Relaxed structures: C2/m CuAl(10-1) on C2/c Y2SiO5(11-1)

2 cells of CuAl(10-1) on 1 of Y2SiO5(11-1), with [010] along [1-10]; the film is strained by −1.8% and −2.9% in the plane and +2.0% along its normal. The learned potential PET-MAD placed the film on the substrate, for up to three pairs of terminations. DFT then relaxed up to 6 Å on each side of the interface, with the rest of the substrate held and the rest of the film rigid, and the same atoms of each slab alone.

The strained slab of C2/m CuAl(10-1) alone (40 Al and 40 Cu atoms), relaxed in r2SCAN+rVV10:
80
Lattice="7.9476 0 0 -0.1044 9.5448 0 0 0 26.88" pbc="T T F"
Al 0.173 7.373 6.833
Al 5.373 7.757 6.907
Al 2.024 5.5 7.31
Al 6.114 5.357 7.358
Cu 2.068 2.943 7.632
Cu 6.062 2.946 7.65
Al 6.1 0.51 7.882
Al 2.077 0.452 8.098
Al 4.043 4.036 8.447
Al 0.111 4.009 8.506
Cu 4.077 1.697 8.636
Cu 0.092 1.688 8.671
Cu 4.055 6.379 8.676
Cu 4.028 8.822 8.745
Cu -0.015 8.801 8.813
Cu 0.022 6.29 9.049
Al 2.035 7.59 9.466
Al 5.986 7.584 9.64
Cu 5.989 5.023 9.889
Cu 2.086 5.076 9.851
Al 2.106 2.595 10.08
Al 6.045 2.56 10.084
Al 4.088 0.715 10.839
Al 0.1 0.735 10.865
Cu 0.046 7.714 11.114
Cu 3.986 7.669 11.057
Al 4.034 5.093 11.337
Al 0.061 5.086 11.353
Cu 2.031 6.417 12.082
Cu 6.002 6.413 12.086
Cu 2.06 3.98 12.212
Cu 6.026 3.974 12.22
Al 5.964 8.748 12.194
Al 2.015 8.751 12.173
Cu 2.082 1.538 12.303
Cu 6.051 1.53 12.308
Al 0.078 2.82 13.028
Al 4.052 2.82 13.028
Cu 0.108 0.25 13.303
Cu 4.082 0.25 13.303
Al 0.035 7.266 13.522
Al 4.009 7.266 13.522
Al 2.034 5.423 14.296
Al 6.008 5.423 14.296
Cu 2.065 2.891 14.517
Cu 6.039 2.891 14.517
Al 2.096 0.321 14.795
Al 6.069 0.321 14.795
Cu 0.095 1.618 15.463
Cu 4.068 1.618 15.463
Cu 0.014 8.71 15.612
Cu 3.988 8.71 15.612
Al 0.063 3.944 15.659
Al 4.037 3.944 15.659
Cu 0.037 6.291 15.777
Cu 4.011 6.291 15.777
Al 2.01 7.635 16.548
Al 5.983 7.635 16.548
Cu 2.04 4.972 16.669
Cu 6.014 4.972 16.669
Al 2.071 2.404 16.955
Al 6.045 2.404 16.955
Al 0.088 0.565 17.673
Al 4.062 0.565 17.673
Cu 0.022 7.695 18.124
Cu 3.996 7.695 18.124
Al 0.048 5.147 18.277
Al 4.022 5.147 18.277
Cu 2.025 6.371 18.743
Cu 5.998 6.371 18.743
Cu 2.047 3.924 18.948
Cu 6.021 3.924 18.948
Cu 2.068 1.479 19.189
Cu 6.041 1.479 19.189
Al 1.987 8.634 19.361
Al 5.961 8.634 19.361
Al 0.071 2.753 19.63
Al 4.045 2.753 19.63
Cu 0.094 0.293 20.071
Cu 4.068 0.293 20.071

The interface (40 Al, 40 Cu, 80 O, 16 Si and 32 Y atoms), relaxed in r2SCAN+rVV10:
208
Lattice="7.9476 0 0 -0.1044 9.5448 0 0 0 50.4" pbc="T T F"
O 3.548 8.671 7.114
O 0.922 3.661 7.286
Y 4.084 6.621 7.433
O 2.619 1.518 7.889
O 5.452 4.922 7.906
Y 1.409 8.827 7.977
Si 1.235 2.329 8.135
O 0.156 1.09 8.213
O 2.191 6.558 8.317
Y 4.394 0.55 8.691
Y 0.463 5.214 8.747
O 7.532 7.509 8.748
O 5.329 2.5 9.257
Si 5.303 4.134 9.311
O 4.872 7.447 9.263
O 1.173 2.959 9.678
Si 6.354 7.928 9.799
O 2.545 8.983 9.811
O 6.093 9.52 10.022
O 6.704 4.426 10.166
O 3.997 4.655 10.153
Y 7.222 1.972 10.574
Y 3.17 6.748 10.671
O 1.357 5.557 10.832
Si 2.288 0.057 11.296
O 6.557 7.28 11.275
Y 2.388 3.555 11.414
O 0.717 0.311 11.463
O 3.171 1.407 11.462
Y 7.481 5.396 12.081
O 2.825 8.429 12.222
O 0.404 3.325 12.346
O 6.283 1.477 12.581
O 3.729 5.921 12.745
Y 7.011 8.903 12.824
O 3.505 3.375 13.429
O 5.938 4.474 13.433
Y 4.277 1.236 13.458
O 0.182 7.056 13.539
Si 4.364 4.738 13.671
O 5.174 8.804 14.035
Y 7.342 2.803 14.227
Y 3.345 7.6 14.283
O 2.602 0.195 14.59
O 7.853 0.328 14.752
O 0.321 4.816 14.94
Si 0.208 6.441 15.047
O 4.047 5.287 15.188
O 5.449 1.877 15.306
Si 1.341 0.723 15.447
O 1.228 2.347 15.554
O 1.644 6.836 15.743
O 6.895 6.968 15.904
Y 6.048 9.109 16.211
Y 2.155 4.36 16.267
O 4.218 7.904 16.459
Si 5.132 2.426 16.823
O 1.367 0.107 16.955
Y 5.219 5.928 17.036
O 3.558 2.689 17.061
O 5.992 3.788 17.065
O 5.768 1.242 17.749
Y 2.381 7.805 17.67
O 3.214 5.686 17.913
O 1.163 3.862 18.172
O 6.556 8.306 18.336
Y 1.995 1.744 18.415
Y 7.105 3.621 19.049
O 6.333 5.761 19.02
O 0.818 6.859 19.024
O 3.01 9.441 19.13
Si 7.192 7.123 19.262
O 0.159 1.645 19.626
Y 2.222 5.189 19.818
Y 6.276 0.44 19.874
O 5.43 2.58 20.181
O 2.732 2.713 20.343
O 3.148 7.202 20.531
Si 3.036 8.826 20.638
O 6.875 7.672 20.779
O 0.329 4.262 20.897
Si 4.168 3.108 21.038
O 4.056 4.732 21.145
O 4.472 9.221 21.334
O 1.775 9.353 21.495
Y 1.032 1.949 21.802
Y 4.982 6.745 21.858
O 7.15 0.744 22.05
Si 0.012 4.811 22.414
O 4.194 2.493 22.546
Y 0.099 8.313 22.627
O 6.386 5.075 22.652
O 0.871 6.173 22.656
Y 5.313 0.645 23.261
O 0.648 3.628 23.34
O 6.041 8.072 23.504
O 4.008 6.198 23.779
O 1.466 1.07 23.886
Y 4.883 4.111 24.021
Y 1.97 5.88 24.599
O 1.249 8.059 24.613
O 3.632 9.266 24.589
O 5.943 2.26 24.753
Si 2.049 9.461 24.81
O 3.004 3.89 25.186
Y 1.127 2.739 25.48
Y 5.001 7.602 25.452
O 0.383 4.896 25.954
O 6.2 0.055 26.094
O 5.655 4.877 26.064
O 1.781 0.486 26.302
Si 6.018 1.667 26.27
O 3.208 6.337 26.384
O 6.837 7.038 26.678
Si 7.038 5.428 26.778
O 7.399 2.178 26.972
O 4.746 2.122 27.177
Y 3.822 4.229 27.269
Y 7.845 8.907 27.364
O 3.89 8.453 27.548
O 2.109 2.977 27.656
Si 2.972 7.148 27.783
O 1.412 7.433 28.035
Y 3.116 0.892 28.123
O 7.098 4.932 28.363
O 0.979 0.728 28.798
O 3.564 5.978 28.812
Y 0.348 2.927 28.897
Cu 1.011 7.228 30.049
Cu 5.06 7.29 30.035
Al 6.974 5.774 30.074
Al 1.063 0.171 30.5
Al 3.075 6.02 30.636
Al 5.126 0.128 30.659
Cu 6.989 8.289 30.948
Cu 2.996 8.431 30.993
Cu 3.091 1.329 31.153
Cu 3.026 3.722 31.238
Cu 7.043 1.319 31.258
Cu 7.02 3.762 31.412
Cu 1.021 5.117 31.707
Al 5.038 2.575 31.84
Cu 5.049 5.101 31.881
Al 1.082 2.52 31.967
Al 1.056 7.491 32.405
Al 4.907 7.481 32.45
Al 6.956 9.287 33.174
Al 2.978 9.367 33.189
Cu 3.079 2.395 33.44
Al 3.024 5.032 33.445
Cu 7.022 2.362 33.477
Al 7.02 5.08 33.509
Cu 1.06 3.702 34.328
Cu 5.043 3.707 34.326
Al 1.086 1.339 34.481
Al 5.06 1.34 34.458
Cu 1.048 6.101 34.457
Cu 5.003 6.101 34.485
Cu 1.011 8.555 34.617
Cu 4.981 8.556 34.667
Al 3.007 7.238 35.314
Al 6.992 7.245 35.322
Cu 3.089 0.31 35.608
Cu 7.063 0.31 35.608
Al 3.058 2.839 35.827
Al 7.032 2.839 35.827
Al 1.058 4.682 36.602
Al 5.032 4.682 36.602
Cu 1.028 7.214 36.822
Cu 5.002 7.214 36.822
Al 1.101 0.239 37.1
Al 5.075 0.239 37.1
Cu 3.078 1.375 37.931
Cu 7.052 1.375 37.931
Al 3.029 6.153 37.943
Al 7.002 6.153 37.943
Cu 2.998 8.47 37.86
Cu 6.971 8.47 37.86
Cu 3.054 3.819 38.061
Cu 7.028 3.819 38.061
Al 1.082 2.483 38.809
Al 5.056 2.483 38.809
Cu 1.053 5.115 39.011
Cu 5.027 5.115 39.011
Al 1.02 7.669 39.292
Al 4.993 7.669 39.292
Al 3.002 9.494 40.066
Al 6.976 9.494 40.066
Cu 3.069 2.423 40.287
Cu 7.043 2.423 40.287
Al 3.044 5.02 40.572
Al 7.018 5.02 40.572
Cu 1.069 3.71 41.111
Cu 5.043 3.71 41.111
Cu 1.045 6.206 41.351
Cu 5.019 6.206 41.351
Cu 1.02 8.63 41.524
Cu 4.994 8.63 41.524
Al 1.104 1.44 41.685
Al 5.077 1.44 41.685
Al 3.017 7.355 42.178
Al 6.991 7.355 42.178
Cu 3.097 0.361 42.491
Cu 7.071 0.361 42.491
Al 3.094 2.955 42.801
Al 7.068 2.955 42.801
Al 1.133 4.79 43.309
Al 5.107 4.79 43.309

The strained slab of C2/m CuAl(10-1) alone (40 Al and 40 Cu atoms), relaxed in r2SCAN+rVV10:
80
Lattice="7.9476 0 0 -0.1044 9.5448 0 0 0 26.88" pbc="T T F"
Cu 1.016 7.174 6.869
Cu 4.99 7.171 6.871
Al 1.099 0.113 7.211
Al 5.073 0.112 7.212
Al 3.012 6.026 7.635
Al 6.987 6.026 7.635
Cu 2.992 8.39 7.679
Cu 6.965 8.39 7.679
Cu 3.076 1.27 7.909
Cu 7.049 1.27 7.909
Cu 3.053 3.718 8.112
Cu 7.027 3.718 8.112
Al 1.077 2.492 8.598
Al 5.051 2.493 8.597
Cu 1.048 5.037 8.761
Cu 5.022 5.038 8.759
Al 1.012 7.468 9.235
Al 4.986 7.468 9.236
Al 2.994 9.312 9.931
Al 6.968 9.312 9.931
Cu 3.067 2.327 10.184
Cu 7.041 2.327 10.184
Al 3.036 4.99 10.338
Al 7.009 4.991 10.338
Cu 1.066 3.654 11.098
Cu 5.04 3.654 11.098
Al 1.091 1.303 11.204
Al 5.065 1.304 11.204
Cu 1.039 6.066 11.286
Cu 5.013 6.066 11.286
Cu 1.017 8.527 11.409
Cu 4.99 8.527 11.409
Al 3.017 7.228 12.075
Al 6.99 7.228 12.075
Cu 3.093 0.268 12.368
Cu 7.067 0.268 12.368
Al 3.062 2.797 12.587
Al 7.036 2.797 12.587
Al 1.062 4.641 13.362
Al 5.036 4.641 13.362
Cu 1.032 7.173 13.582
Cu 5.006 7.173 13.582
Al 1.105 0.198 13.86
Al 5.079 0.198 13.86
Cu 3.002 8.428 14.62
Cu 6.976 8.428 14.62
Cu 3.082 1.334 14.691
Cu 7.056 1.334 14.691
Al 3.033 6.112 14.702
Al 7.007 6.112 14.702
Cu 3.058 3.777 14.82
Cu 7.032 3.777 14.82
Al 1.086 2.442 15.568
Al 5.06 2.442 15.568
Cu 1.057 5.073 15.77
Cu 5.031 5.073 15.77
Al 1.024 7.628 16.051
Al 4.998 7.628 16.051
Al 3.007 9.453 16.825
Al 6.98 9.453 16.825
Cu 3.073 2.381 17.046
Cu 7.047 2.381 17.046
Al 3.048 4.979 17.331
Al 7.022 4.979 17.331
Cu 1.073 3.669 17.87
Cu 5.047 3.669 17.87
Cu 1.049 6.165 18.11
Cu 5.023 6.165 18.11
Cu 1.024 8.588 18.284
Cu 4.998 8.588 18.284
Al 1.108 1.399 18.444
Al 5.082 1.399 18.444
Al 3.021 7.313 18.937
Al 6.995 7.313 18.937
Cu 3.101 0.32 19.25
Cu 7.075 0.32 19.25
Al 3.098 2.914 19.561
Al 7.072 2.914 19.561
Al 1.137 4.749 20.068
Al 5.111 4.749 20.068

The interface (40 Al, 40 Cu, 80 O, 16 Si and 32 Y atoms), relaxed in r2SCAN+rVV10:
208
Lattice="7.9476 0 0 -0.1044 9.5448 0 0 0 50.4" pbc="T T F"
O 3.548 8.671 7.275
O 0.922 3.661 7.447
Y 4.084 6.621 7.594
O 2.619 1.518 8.05
O 5.452 4.922 8.068
Y 1.409 8.827 8.138
Si 1.235 2.329 8.296
O 0.156 1.09 8.374
O 2.191 6.558 8.478
Y 4.394 0.55 8.852
Y 0.463 5.214 8.909
O 7.532 7.509 8.909
O 5.329 2.5 9.418
O 4.872 7.447 9.424
Si 5.303 4.134 9.472
O 1.173 2.959 9.839
Si 6.354 7.928 9.96
O 2.545 8.983 9.972
O 6.093 9.52 10.184
O 6.704 4.426 10.327
O 3.997 4.655 10.315
Y 7.222 1.972 10.735
Y 3.17 6.748 10.832
O 1.357 5.557 10.993
O 6.557 7.28 11.436
Si 2.288 0.057 11.457
O 0.717 0.311 11.624
O 3.171 1.407 11.623
Y 2.388 3.555 11.575
Y 7.481 5.396 12.243
O 2.825 8.429 12.383
O 0.404 3.325 12.507
O 6.283 1.477 12.742
O 3.729 5.921 12.906
Y 7.011 8.903 12.985
Y 4.277 1.236 13.62
O 3.505 3.375 13.59
O 5.938 4.474 13.594
O 0.182 7.056 13.7
Si 4.364 4.738 13.832
O 5.174 8.804 14.196
Y 7.342 2.803 14.388
Y 3.345 7.6 14.444
O 2.602 0.195 14.751
O 7.853 0.328 14.913
O 0.321 4.816 15.101
Si 0.208 6.441 15.208
O 4.047 5.287 15.349
O 5.449 1.877 15.467
Si 1.341 0.723 15.608
O 1.228 2.347 15.716
O 1.644 6.836 15.904
O 6.895 6.968 16.065
Y 2.155 4.36 16.428
Y 6.048 9.109 16.372
O 4.218 7.904 16.62
Si 5.132 2.426 16.984
O 1.367 0.107 17.116
O 3.558 2.689 17.223
O 5.992 3.788 17.226
Y 5.219 5.928 17.197
Y 2.381 7.805 17.831
O 5.768 1.242 17.91
O 3.214 5.686 18.074
O 1.163 3.862 18.334
O 6.556 8.306 18.497
Y 1.995 1.744 18.576
Y 7.105 3.621 19.211
O 6.333 5.761 19.181
O 0.818 6.859 19.185
O 3.01 9.441 19.291
Si 7.192 7.123 19.423
O 0.159 1.645 19.787
Y 6.276 0.44 20.035
Y 2.222 5.189 19.979
O 5.43 2.58 20.342
O 2.732 2.713 20.504
O 3.148 7.202 20.692
Si 3.036 8.826 20.799
O 6.875 7.672 20.94
O 0.329 4.262 21.058
Si 4.168 3.108 21.199
O 4.056 4.732 21.307
O 4.472 9.221 21.495
O 1.775 9.353 21.656
Y 1.032 1.949 21.963
Y 4.982 6.745 22.019
O 7.15 0.744 22.211
Si 0.012 4.811 22.575
O 4.194 2.493 22.707
O 6.386 5.075 22.814
O 0.871 6.173 22.817
Y 0.099 8.313 22.788
Y 5.313 0.645 23.422
O 0.648 3.628 23.502
O 6.041 8.072 23.665
O 3.965 6.204 23.895
O 1.513 1.092 24.063
Y 4.863 4.138 24.138
O 1.292 8.069 24.705
Y 1.957 5.897 24.755
O 3.666 9.294 24.829
O 6.002 2.298 24.917
Si 2.065 9.462 24.991
O 3.004 3.928 25.325
Y 5.074 7.592 25.646
Y 1.156 2.73 25.655
O 5.601 5.166 26.055
O 6.258 0.038 26.256
O 0.333 4.841 26.286
Si 6.065 1.641 26.406
O 1.79 0.474 26.493
O 3.117 6.485 26.498
Si 6.952 5.494 26.951
O 6.998 7.113 26.979
O 7.45 2.066 27.174
O 4.784 2.128 27.283
Y 3.85 4.235 27.375
O 2.149 3.017 27.754
O 4.166 8.315 27.805
Y 7.819 9.08 27.829
Si 2.997 7.203 27.951
Y 3.262 0.761 28.205
O 6.555 4.818 28.44
O 1.684 7.99 28.447
O 3.07 5.808 28.836
Y 0.365 3.05 28.981
O 1.299 1.014 29.188
Al 6.125 5.59 30.093
Al 2.135 5.444 30.344
Cu 6.007 8.143 30.337
Cu 1.977 8.066 30.59
Al 6.038 1.054 30.811
Al 1.905 1.042 30.911
Al -0.026 7.014 31.389
Al 4.12 7.049 31.398
Cu 3.918 9.412 31.371
Cu 4.004 2.28 31.462
Cu 0.081 4.685 31.534
Cu 7.842 9.328 31.581
Cu 4.087 4.709 31.679
Cu 0.013 2.226 31.791
Al 2.053 3.461 32.313
Al 6.016 3.454 32.279
Cu 6.046 5.963 32.7
Cu 2.066 6.077 32.66
Al 1.99 8.546 32.929
Al 5.903 8.493 32.909
Al 4.095 0.826 33.637
Al 0.062 0.772 33.747
Cu 0.065 3.437 33.905
Cu 4.053 3.376 33.877
Al 0.067 5.98 34.13
Al 4.045 5.976 34.141
Cu 2.066 4.667 34.902
Cu 6.023 4.661 34.918
Al 2.062 2.332 34.956
Al 6.055 2.327 34.974
Cu 2.035 7.102 35.01
Cu 6.008 7.091 35.042
Cu 2.107 0.009 35.133
Cu 5.952 9.538 35.139
Al 0.025 8.255 35.865
Al 3.999 8.255 35.865
Cu 0.1 1.28 36.139
Cu 4.073 1.28 36.139
Al 0.069 3.809 36.358
Al 4.042 3.809 36.358
Al 2.043 5.652 37.133
Al 6.017 5.652 37.133
Cu 2.012 8.184 37.353
Cu 5.986 8.184 37.353
Al 2.086 1.21 37.631
Al 6.06 1.21 37.631
Cu 0.009 9.454 38.321
Cu 3.982 9.454 38.321
Cu 0.089 2.357 38.44
Cu 4.063 2.357 38.44
Al 0.039 7.131 38.509
Al 4.013 7.131 38.509
Cu 0.066 4.802 38.57
Cu 4.04 4.802 38.57
Al 2.067 3.478 39.316
Al 6.041 3.478 39.316
Cu 2.037 6.055 39.58
Cu 6.011 6.055 39.58
Al 2.007 8.649 39.8
Al 5.98 8.649 39.8
Al 0.118 0.952 40.544
Al 4.091 0.952 40.544
Cu 0.082 3.419 40.75
Cu 4.056 3.419 40.75
Al 0.055 5.962 41.157
Al 4.028 5.962 41.157
Cu 2.054 4.728 41.843
Cu 6.028 4.728 41.843
Cu 2.029 7.178 41.844
Cu 6.003 7.178 41.844
Cu 2.111 0.062 42.033
Cu 6.085 0.062 42.033
Al 2.086 2.411 42.132
Al 6.059 2.411 42.132
Al 0.031 8.367 42.548
Al 4.005 8.367 42.548
Cu 0.106 1.336 42.978
Cu 4.08 1.336 42.978
Al 0.084 3.898 43.182
Al 4.057 3.898 43.182

The strained slab of C2/m CuAl(10-1) alone (40 Al and 40 Cu atoms), relaxed in r2SCAN+rVV10:
80
Lattice="7.9476 0 0 -0.1044 9.5448 0 0 0 25.92" pbc="T T F"
Al 2.027 5.562 6.469
Al 6.002 5.562 6.469
Cu 2.007 8.11 6.671
Cu 5.982 8.11 6.671
Al 2.083 1.062 7.12
Al 6.057 1.062 7.12
Al 0.029 7.031 7.531
Al 4.003 7.031 7.529
Cu 0.002 9.384 7.642
Cu 3.976 9.383 7.642
Cu 0.084 2.269 7.827
Cu 4.058 2.27 7.827
Cu 0.059 4.724 7.873
Cu 4.032 4.724 7.874
Al 2.059 3.496 8.532
Al 6.033 3.496 8.532
Cu 2.033 6.029 8.938
Cu 6.007 6.029 8.938
Al 1.997 8.486 9.119
Al 5.97 8.486 9.119
Al 0.107 0.785 9.884
Al 4.081 0.785 9.884
Cu 0.075 3.394 10.113
Cu 4.049 3.394 10.113
Al 0.046 5.975 10.354
Al 4.02 5.976 10.353
Cu 2.049 4.661 11.131
Cu 6.022 4.661 11.131
Al 2.074 2.325 11.191
Al 6.048 2.325 11.191
Cu 2.104 -0.001 11.345
Cu 6.078 -0.001 11.345
Cu 2.023 7.097 11.256
Cu 5.997 7.097 11.256
Al 0.027 8.262 12.078
Al 4.001 8.262 12.078
Cu 0.101 1.286 12.353
Cu 4.075 1.286 12.353
Al 0.07 3.815 12.572
Al 4.044 3.815 12.572
Al 2.044 5.659 13.347
Al 6.018 5.659 13.347
Cu 2.014 8.191 13.567
Cu 5.987 8.191 13.567
Al 2.087 1.216 13.845
Al 6.061 1.216 13.845
Cu 0.01 9.46 14.535
Cu 3.984 9.46 14.535
Cu 0.09 2.363 14.654
Cu 4.064 2.363 14.654
Al 0.04 7.137 14.723
Al 4.014 7.137 14.723
Cu 0.067 4.809 14.783
Cu 4.041 4.809 14.783
Al 2.069 3.484 15.529
Al 6.043 3.484 15.529
Cu 2.039 6.061 15.794
Cu 6.012 6.061 15.794
Al 2.008 8.655 16.014
Al 5.982 8.655 16.014
Al 0.119 0.958 16.758
Al 4.093 0.958 16.758
Cu 0.084 3.426 16.964
Cu 4.057 3.426 16.964
Al 0.056 5.968 17.37
Al 4.03 5.968 17.37
Cu 2.056 4.734 18.057
Cu 6.03 4.734 18.057
Cu 2.03 7.184 18.058
Cu 6.004 7.184 18.058
Cu 2.112 0.069 18.246
Cu 6.086 0.069 18.246
Al 2.087 2.417 18.345
Al 6.061 2.417 18.345
Al 0.032 8.374 18.762
Al 4.006 8.374 18.762
Cu 0.107 1.342 19.192
Cu 4.081 1.342 19.192
Al 0.085 3.904 19.395
Al 4.059 3.904 19.395
